Relaxed structures: Fm-3m LaMg3(111) on Pm-3m Sc3InN(100)

5 cells of LaMg3(111) on 6 of Sc3InN(100), with [1-21] along [010]; the film is strained by +1.2% and −2.6% in the plane and +0.6% along its normal. The learned potential PET-MAD placed the film on the substrate, for up to three pairs of terminations. DFT then relaxed up to 6 Å on each side of the interface, with the rest of the substrate held and the rest of the film rigid, and the same atoms of each slab alone.

The interface (18 In, 15 La, 45 Mg, 18 N and 54 Sc atoms), relaxed in r2SCAN+rVV10:
150
Lattice="-8.9061 0 0 -4.453 -13.3591 0 0 0 38.4" pbc="T T F"
Sc -11.131 -11.133 6.575
Sc -6.678 -11.133 6.575
Sc -11.131 -6.68 6.575
Sc -6.678 -6.68 6.575
Sc -6.678 -2.227 6.575
Sc -2.225 -2.227 6.575
In -8.907 -8.91 6.661
In -4.454 -8.91 6.661
In -8.907 -4.457 6.661
In -4.454 -4.457 6.661
In -4.454 -0.004 6.661
In -0.001 -0.004 6.661
Sc -8.904 -11.135 8.741
Sc -4.451 -11.135 8.741
Sc -11.13 -8.91 8.743
Sc -6.677 -8.91 8.743
Sc -8.904 -6.682 8.741
Sc -4.451 -6.682 8.741
Sc -6.677 -4.457 8.743
Sc -2.224 -4.457 8.743
Sc -8.904 -2.229 8.741
Sc -4.451 -2.229 8.741
Sc -6.677 -0.004 8.743
Sc -2.224 -0.004 8.743
N -11.133 -11.137 8.756
N -6.68 -11.137 8.756
N -11.133 -6.684 8.756
N -6.68 -6.684 8.756
N -6.68 -2.231 8.756
N -2.227 -2.231 8.756
Sc -11.13 -11.131 10.967
Sc -6.677 -11.131 10.967
In -8.906 -8.909 11.004
In -4.453 -8.909 11.004
Sc -11.13 -6.679 10.967
Sc -6.677 -6.679 10.967
In -8.906 -4.456 11.004
In -4.453 -4.456 11.004
Sc -6.677 -2.225 10.967
Sc -2.224 -2.225 10.967
In -8.906 -0.003 11.004
In -4.453 -0.003 11.004
N -11.133 -11.133 13.188
Sc -8.906 -11.133 13.188
N -6.679 -11.133 13.188
Sc -4.453 -11.133 13.188
Sc -11.133 -8.906 13.188
Sc -6.679 -8.906 13.188
Sc -8.906 -6.679 13.188
N -6.679 -6.679 13.188
Sc -4.453 -6.679 13.188
N -2.227 -6.679 13.188
Sc -6.679 -4.453 13.188
Sc -2.227 -4.453 13.188
Sc -8.906 -2.227 13.188
N -6.679 -2.227 13.188
Sc -4.453 -2.227 13.188
N -2.227 -2.227 13.188
Sc -6.679 0 13.188
Sc -2.227 0 13.188
In -8.913 -13.353 15.379
In -13.352 -13.342 15.419
Sc -11.176 -11.126 15.37
Sc -6.662 -11.122 15.397
In -8.915 -8.908 15.385
In -4.454 -8.913 15.44
Sc -6.639 -6.683 15.412
Sc -2.259 -6.697 15.425
In -4.442 -4.471 15.437
In -8.897 -4.434 15.43
Sc -6.685 -2.212 15.414
Sc -2.199 -2.234 15.402
Sc -6.683 -13.328 17.538
N -11.16 -11.124 17.501
Sc -8.902 -6.664 17.518
Sc -4.429 -2.209 17.543
Sc -8.96 -11.139 17.552
N -6.767 -11.131 17.612
Sc -6.719 -8.94 17.596
N -11.101 -6.741 17.643
N -6.686 -6.724 17.618
N -6.621 -2.168 17.626
N -2.222 -2.179 17.605
Sc -11.098 -13.293 17.659
Sc -11.088 -8.964 17.684
Sc -6.632 -4.452 17.684
Sc -2.226 -4.451 17.7
Sc -8.87 -2.148 17.699
Sc -4.484 -11.105 17.818
Sc -4.43 -6.777 17.789
Mg -8.897 -4.328 19.824
Mg -4.366 -4.585 20.036
Mg -13.274 -13.157 20.105
La -6.971 -6.889 20.22
La -2.31 -1.923 20.222
La -7.286 -11.262 20.263
Mg -4.505 -9.119 20.298
La -6.439 -2.092 20.273
La -10.784 -6.908 20.356
Mg -10.868 -11.148 20.562
Mg -4.596 -11.416 22.479
Mg -8.889 -8.932 22.497
Mg -4.527 -6.27 22.51
Mg -4.482 -0.554 22.543
Mg -8.924 -3.441 22.559
Mg -3.049 -3.587 22.938
Mg -2.956 -8.851 23.09
Mg -7.508 -0.705 23.144
Mg -7.52 -6.085 23.343
Mg -7.452 -11.467 23.53
La -5.986 -8.785 24.298
La -5.968 -3.415 24.286
La -1.579 -0.84 24.287
La -10.481 -11.476 24.376
La -10.484 -6.157 24.37
Mg -4.565 -11.479 25.554
Mg -9.018 -8.807 25.554
Mg -4.565 -6.135 25.554
Mg -9.018 -3.463 25.554
Mg -4.565 -0.791 25.554
Mg -7.503 -11.479 26.624
Mg -3.05 -8.807 26.624
Mg -7.503 -6.136 26.624
Mg -3.05 -3.464 26.624
Mg -7.503 -0.792 26.624
Mg -10.476 -11.477 27.602
Mg -6.023 -8.806 27.602
Mg -10.476 -6.134 27.602
Mg -6.023 -3.462 27.602
Mg -1.57 -0.79 27.602
La -4.586 -11.477 28.844
La -9.039 -8.805 28.844
La -4.586 -6.133 28.844
La -9.039 -3.462 28.844
La -4.586 -0.79 28.844
Mg -7.569 -11.485 30.435
Mg -3.116 -8.813 30.435
Mg -7.569 -6.141 30.435
Mg -3.116 -3.469 30.435
Mg -7.569 -0.797 30.435
Mg -10.551 -11.485 30.676
Mg -6.098 -8.813 30.676
Mg -10.551 -6.141 30.676
Mg -6.098 -3.469 30.676
Mg -1.645 -0.798 30.676
Mg -4.618 -11.483 31.937
Mg -9.071 -8.811 31.937
Mg -4.618 -6.14 31.937
Mg -9.071 -3.468 31.937
Mg -4.618 -0.796 31.937

The strained slab of Fm-3m LaMg3(111) alone (15 La and 45 Mg atoms), relaxed in r2SCAN+rVV10:
60
Lattice="-8.9061 0 0 -4.453 -13.3591 0 0 0 25.92" pbc="T T F"
Mg -4.596 -11.282 6.572
Mg -8.682 -3.599 6.724
La -7.837 -11.224 7.584
La -7.412 -6.52 7.608
La -7.201 -0.609 7.551
La -1.62 -0.798 7.841
La -10.65 -6.453 7.972
Mg -11.028 -10.501 8.226
Mg -5.739 -3.572 8.314
Mg -5.254 -8.9 8.384
Mg -4.585 -11.62 9.729
Mg -8.82 -3.489 9.684
Mg -4.551 -0.688 9.674
Mg -8.833 -8.777 9.764
Mg -4.631 -6.148 9.768
Mg -2.969 -3.478 9.983
Mg -2.993 -8.704 10.534
Mg -7.497 -0.824 10.729
Mg -7.43 -11.493 10.768
Mg -7.492 -6.082 10.785
La -10.484 -11.447 11.657
La -5.997 -8.808 11.748
La -10.494 -6.042 11.688
La -5.919 -3.432 11.691
La -1.607 -0.864 11.657
Mg -4.569 -11.467 12.891
Mg -9.022 -8.795 12.891
Mg -4.569 -6.123 12.891
Mg -9.022 -3.451 12.891
Mg -4.569 -0.779 12.891
Mg -7.507 -11.467 13.961
Mg -3.054 -8.795 13.961
Mg -7.507 -6.124 13.961
Mg -3.054 -3.452 13.961
Mg -7.507 -0.78 13.961
Mg -10.48 -11.466 14.939
Mg -6.027 -8.794 14.939
Mg -10.48 -6.122 14.939
Mg -6.027 -3.45 14.939
Mg -1.574 -0.778 14.939
La -4.59 -11.465 16.18
La -9.043 -8.793 16.18
La -4.59 -6.121 16.18
La -9.043 -3.45 16.18
La -4.59 -0.778 16.18
Mg -7.574 -11.473 17.772
Mg -3.12 -8.801 17.772
Mg -7.573 -6.129 17.772
Mg -3.12 -3.457 17.772
Mg -7.574 -0.785 17.772
Mg -10.555 -11.473 18.013
Mg -6.102 -8.801 18.013
Mg -10.555 -6.129 18.013
Mg -6.102 -3.457 18.013
Mg -1.649 -0.786 18.013
Mg -4.622 -11.471 19.273
Mg -9.075 -8.799 19.273
Mg -4.622 -6.128 19.273
Mg -9.075 -3.456 19.273
Mg -4.622 -0.784 19.273

The interface (18 In, 15 La, 45 Mg, 18 N and 54 Sc atoms), relaxed in r2SCAN+rVV10:
150
Lattice="-8.9061 0 0 -4.453 -13.3591 0 0 0 38.4" pbc="T T F"
Sc -11.131 -11.133 6.781
Sc -6.678 -11.133 6.781
Sc -11.131 -6.68 6.781
Sc -6.678 -6.68 6.781
Sc -6.678 -2.227 6.781
Sc -2.225 -2.227 6.781
In -8.907 -8.91 6.868
In -4.454 -8.91 6.868
In -8.907 -4.457 6.868
In -4.454 -4.457 6.868
In -4.454 -0.004 6.868
In -0.001 -0.004 6.868
Sc -8.904 -11.135 8.948
Sc -4.451 -11.135 8.948
Sc -11.13 -8.91 8.95
Sc -6.677 -8.91 8.95
Sc -8.904 -6.682 8.948
Sc -4.451 -6.682 8.948
Sc -6.677 -4.457 8.95
Sc -2.224 -4.457 8.95
Sc -8.904 -2.229 8.948
Sc -4.451 -2.229 8.948
Sc -6.677 -0.004 8.95
Sc -2.224 -0.004 8.95
N -11.133 -11.137 8.962
N -6.68 -11.137 8.962
N -11.133 -6.684 8.962
N -6.68 -6.684 8.962
N -6.68 -2.231 8.962
N -2.227 -2.231 8.962
Sc -11.13 -11.131 11.173
Sc -6.677 -11.131 11.173
In -8.906 -8.909 11.21
In -4.453 -8.909 11.21
Sc -11.13 -6.679 11.173
Sc -6.677 -6.679 11.173
In -8.906 -4.456 11.21
In -4.453 -4.456 11.21
Sc -6.677 -2.225 11.173
Sc -2.224 -2.225 11.173
In -8.906 -0.003 11.21
In -4.453 -0.003 11.21
N -11.133 -11.133 13.395
Sc -8.906 -11.133 13.395
N -6.679 -11.133 13.395
Sc -4.453 -11.133 13.395
Sc -11.133 -8.906 13.395
Sc -6.679 -8.906 13.395
Sc -8.906 -6.679 13.395
N -6.679 -6.679 13.395
Sc -4.453 -6.679 13.395
N -2.227 -6.679 13.395
Sc -6.679 -4.453 13.395
Sc -2.227 -4.453 13.395
Sc -8.906 -2.227 13.395
N -6.679 -2.227 13.395
Sc -4.453 -2.227 13.395
N -2.227 -2.227 13.395
Sc -6.679 0 13.395
Sc -2.227 0 13.395
In -8.905 -13.356 15.594
In -13.332 -13.339 15.632
Sc -11.145 -11.127 15.623
Sc -6.626 -11.13 15.585
In -8.908 -8.907 15.585
In -4.425 -8.915 15.642
Sc -6.641 -6.68 15.608
Sc -2.264 -6.69 15.619
In -4.451 -4.462 15.631
In -8.91 -4.43 15.616
Sc -6.685 -2.213 15.618
Sc -2.216 -2.222 15.611
Sc -8.866 -11.127 17.717
Sc -8.929 -6.669 17.699
Sc -6.667 -13.309 17.763
N -6.668 -11.123 17.798
Sc -6.67 -8.94 17.758
N -11.126 -6.707 17.839
N -6.703 -6.724 17.802
N -6.661 -2.197 17.836
Sc -4.463 -2.211 17.789
N -2.25 -2.165 17.816
Sc -11.074 -13.349 17.868
N -11.031 -11.125 17.874
Sc -11.067 -8.911 17.887
Sc -6.665 -4.464 17.856
Sc -2.254 -4.437 17.869
Sc -8.903 -2.157 17.891
Sc -4.394 -11.111 18.041
Sc -4.448 -6.748 17.991
Mg -8.903 -4.402 19.869
Mg -6.897 -11.117 20.095
Mg -4.359 -4.492 20.103
Mg -13.252 -13.258 20.204
Mg -4.41 -9.007 20.341
La -7.059 -7.065 20.343
La -2.424 -1.782 20.414
La -6.613 -2.334 20.521
La -10.64 -11.213 20.607
La -10.894 -6.703 20.598
Mg -4.838 -11.282 22.304
Mg -9.085 -8.898 22.333
Mg -4.783 -0.402 22.342
Mg -4.748 -6.186 22.397
Mg -9.335 -3.466 22.438
Mg -3.459 -3.397 23.345
Mg -7.84 -0.587 23.35
Mg -3.253 -8.755 23.378
Mg -7.763 -11.368 23.466
Mg -7.881 -5.989 23.499
Mg -6.276 -8.69 23.84
Mg -1.888 -0.68 23.966
Mg -6.394 -3.321 24.062
Mg -10.775 -11.355 24.168
Mg -10.834 -5.999 24.153
La -4.904 -11.355 25.506
La -9.357 -8.684 25.506
La -4.904 -6.012 25.506
La -9.357 -3.34 25.506
La -4.904 -0.668 25.506
Mg -7.901 -11.355 26.607
Mg -3.448 -8.683 26.607
Mg -7.901 -6.012 26.607
Mg -3.448 -3.34 26.607
Mg -7.901 -0.668 26.607
Mg -10.864 -11.361 27.678
Mg -6.411 -8.689 27.678
Mg -10.864 -6.017 27.678
Mg -6.411 -3.345 27.678
Mg -1.957 -0.674 27.678
Mg -4.922 -11.359 28.654
Mg -9.375 -8.687 28.654
Mg -4.922 -6.015 28.654
Mg -9.375 -3.343 28.654
Mg -4.922 -0.671 28.654
La -7.937 -11.358 29.888
La -3.484 -8.686 29.888
La -7.937 -6.014 29.888
La -3.484 -3.342 29.888
La -7.937 -0.671 29.888
Mg -10.939 -11.36 31.078
Mg -6.486 -8.688 31.078
Mg -2.033 -6.016 31.078
Mg -6.486 -3.344 31.078
Mg -2.033 -0.673 31.078
Mg -5.021 -11.36 31.631
Mg -9.474 -8.688 31.631
Mg -5.021 -6.016 31.631
Mg -9.474 -3.344 31.631
Mg -5.021 -0.673 31.631

The strained slab of Fm-3m LaMg3(111) alone (15 La and 45 Mg atoms), relaxed in r2SCAN+rVV10:
60
Lattice="-8.9061 0 0 -4.453 -13.3591 0 0 0 25.6" pbc="T T F"
Mg -9.195 -3.388 6.626
La -7.161 -6.687 7.275
Mg -3.356 -3.358 7.423
Mg -7.594 -0.588 7.514
Mg -6.988 -10.209 7.951
Mg -4.31 -8.658 7.984
La -10.45 -11.067 8.309
La -1.86 -0.553 8.3
La -10.6 -6.019 8.353
La -6.452 -3.429 8.517
Mg -4.91 -0.697 9.448
Mg -4.606 -11.326 9.496
Mg -8.92 -8.527 9.528
Mg -4.74 -6.023 9.505
Mg -9.411 -3.218 9.63
Mg -7.77 -5.839 10.639
Mg -3.359 -3.305 10.628
Mg -7.734 -11.434 10.654
Mg -3.05 -8.638 10.703
Mg -7.752 -0.65 10.652
Mg -6.157 -8.64 10.916
Mg -10.682 -11.334 11.601
Mg -10.696 -5.931 11.635
Mg -1.775 -0.656 11.602
Mg -6.245 -3.271 11.713
La -4.774 -11.312 12.767
La -9.227 -8.64 12.767
La -4.774 -5.968 12.767
La -9.227 -3.296 12.767
La -4.774 -0.625 12.767
Mg -7.771 -11.312 13.867
Mg -3.318 -8.64 13.867
Mg -7.771 -5.968 13.867
Mg -3.318 -3.296 13.867
Mg -7.771 -0.624 13.867
Mg -10.734 -11.317 14.938
Mg -6.281 -8.645 14.938
Mg -10.734 -5.973 14.938
Mg -6.281 -3.302 14.938
Mg -1.828 -0.63 14.938
Mg -4.793 -11.315 15.914
Mg -9.245 -8.643 15.914
Mg -4.793 -5.971 15.914
Mg -9.245 -3.3 15.914
Mg -4.793 -0.628 15.914
La -7.808 -11.314 17.148
La -3.355 -8.642 17.148
La -7.808 -5.971 17.148
La -3.355 -3.299 17.148
La -7.808 -0.627 17.148
Mg -10.81 -11.316 18.338
Mg -6.357 -8.644 18.338
Mg -10.81 -5.973 18.338
Mg -6.357 -3.301 18.338
Mg -1.904 -0.629 18.338
Mg -4.892 -11.316 18.891
Mg -9.345 -8.644 18.891
Mg -4.892 -5.973 18.891
Mg -9.345 -3.301 18.891
Mg -4.892 -0.629 18.891

The interface (18 In, 15 La, 45 Mg, 18 N and 54 Sc atoms), relaxed in r2SCAN+rVV10:
150
Lattice="-8.9061 0 0 -4.453 -13.3591 0 0 0 38.4" pbc="T T F"
Sc -8.907 -11.138 6.835
Sc -4.454 -11.138 6.835
Sc -11.132 -8.91 6.835
Sc -6.679 -8.91 6.835
Sc -8.907 -6.685 6.835
Sc -4.454 -6.685 6.835
Sc -6.679 -4.457 6.835
Sc -2.226 -4.457 6.835
Sc -8.907 -2.232 6.835
Sc -4.454 -2.232 6.835
Sc -6.679 -0.004 6.835
Sc -2.226 -0.004 6.835
N -11.133 -11.14 6.942
N -6.68 -11.14 6.942
N -11.133 -6.687 6.942
N -6.68 -6.687 6.942
N -6.68 -2.234 6.942
N -2.227 -2.234 6.942
Sc -11.13 -11.131 9.125
Sc -6.677 -11.131 9.125
In -8.904 -8.909 9.099
In -4.451 -8.909 9.099
Sc -11.13 -6.679 9.125
Sc -6.677 -6.679 9.125
In -8.904 -4.456 9.099
In -4.451 -4.456 9.099
Sc -6.677 -2.225 9.125
Sc -2.224 -2.225 9.125
In -8.904 -0.003 9.099
In -4.451 -0.003 9.099
N -11.133 -11.133 11.346
Sc -8.906 -11.133 11.346
N -6.679 -11.133 11.346
Sc -4.453 -11.133 11.346
Sc -11.133 -8.906 11.346
Sc -6.679 -8.906 11.346
Sc -8.906 -6.679 11.346
N -6.679 -6.679 11.346
Sc -4.453 -6.679 11.346
N -2.227 -6.679 11.346
Sc -6.679 -4.453 11.346
Sc -2.227 -4.453 11.346
Sc -8.906 -2.227 11.346
N -6.679 -2.227 11.346
Sc -4.453 -2.227 11.346
N -2.227 -2.227 11.346
Sc -6.679 0 11.346
Sc -2.227 0 11.346
In -8.905 -13.357 13.547
In -4.461 -13.353 13.549
In -8.904 -4.455 13.549
In -4.461 -4.459 13.549
Sc -11.133 -11.115 13.57
Sc -6.683 -11.121 13.582
In -8.905 -8.906 13.575
In -4.459 -8.905 13.577
Sc -11.133 -6.697 13.571
Sc -6.683 -6.69 13.584
Sc -6.685 -2.231 13.559
Sc -2.231 -2.223 13.559
Sc -2.236 -4.435 15.736
Sc -6.69 -0.018 15.735
N -11.139 -11.131 15.78
Sc -8.896 -11.137 15.786
N -6.682 -11.134 15.822
Sc -4.474 -11.125 15.802
Sc -8.896 -6.676 15.786
N -6.681 -6.678 15.826
Sc -4.473 -6.686 15.806
N -2.234 -6.681 15.782
Sc -6.685 -4.443 15.78
Sc -8.914 -2.223 15.786
N -6.687 -2.23 15.784
Sc -4.462 -2.23 15.788
N -2.234 -2.222 15.784
Sc -2.232 -0.009 15.775
Sc -11.132 -8.905 15.875
Sc -6.684 -8.907 15.874
Sc -11.129 -11.37 17.941
Sc -2.225 -6.443 17.944
In -8.904 -4.43 17.895
In -4.452 -4.423 17.884
In -8.908 -0.022 17.878
In -4.451 -0.024 17.89
In -8.835 -8.907 17.971
In -4.523 -8.909 18.029
Sc -2.266 -2.311 18.024
Sc -6.724 -2.137 18.029
Sc -6.707 -11.294 18.109
Sc -6.704 -6.522 18.108
Mg -11.137 -8.908 19.6
Mg -9.308 -11.064 20.357
Mg -9.312 -6.757 20.362
Mg -5.646 -3.886 20.39
Mg -1.186 -0.585 20.388
La -6.654 -8.916 20.563
La -3.94 -11.3 21.014
La -3.946 -6.525 21.032
La -4.303 -0.942 21.04
La -8.754 -3.529 21.051
Mg -7.005 -11.711 22.279
Mg -7.009 -6.124 22.28
Mg -2.795 -3.576 22.263
Mg -7.248 -0.891 22.258
Mg -11.009 -8.914 22.416
Mg -9.991 -11.706 23.415
Mg -9.989 -6.122 23.416
Mg -5.599 -3.526 23.438
Mg -1.142 -0.944 23.44
Mg -5.308 -8.911 23.567
Mg -8.4 -8.911 23.933
Mg -8.485 -3.557 24.344
Mg -4.031 -0.912 24.34
Mg -4.006 -11.618 24.356
Mg -4.006 -6.207 24.367
La -7.009 -11.583 25.534
La -11.462 -8.912 25.534
La -7.009 -6.24 25.534
La -2.556 -3.568 25.534
La -7.009 -0.896 25.534
Mg -10.006 -11.583 26.634
Mg -5.553 -8.911 26.634
Mg -10.006 -6.24 26.634
Mg -5.553 -3.568 26.634
Mg -1.1 -0.896 26.634
Mg -4.063 -11.589 27.706
Mg -8.516 -8.917 27.706
Mg -4.063 -6.245 27.706
Mg -8.516 -3.573 27.706
Mg -4.063 -0.901 27.706
Mg -7.027 -11.587 28.681
Mg -11.48 -8.915 28.681
Mg -7.027 -6.243 28.681
Mg -2.574 -3.571 28.681
Mg -7.027 -0.899 28.681
La -10.043 -11.586 29.916
La -5.59 -8.914 29.916
La -10.043 -6.242 29.916
La -5.59 -3.57 29.916
La -1.137 -0.898 29.916
Mg -4.139 -11.588 31.105
Mg -8.592 -8.916 31.105
Mg -4.139 -6.244 31.105
Mg -8.592 -3.572 31.105
Mg -4.139 -0.9 31.105
Mg -7.127 -11.588 31.658
Mg -11.58 -8.916 31.658
Mg -7.127 -6.244 31.658
Mg -2.674 -3.572 31.658
Mg -7.127 -0.9 31.658
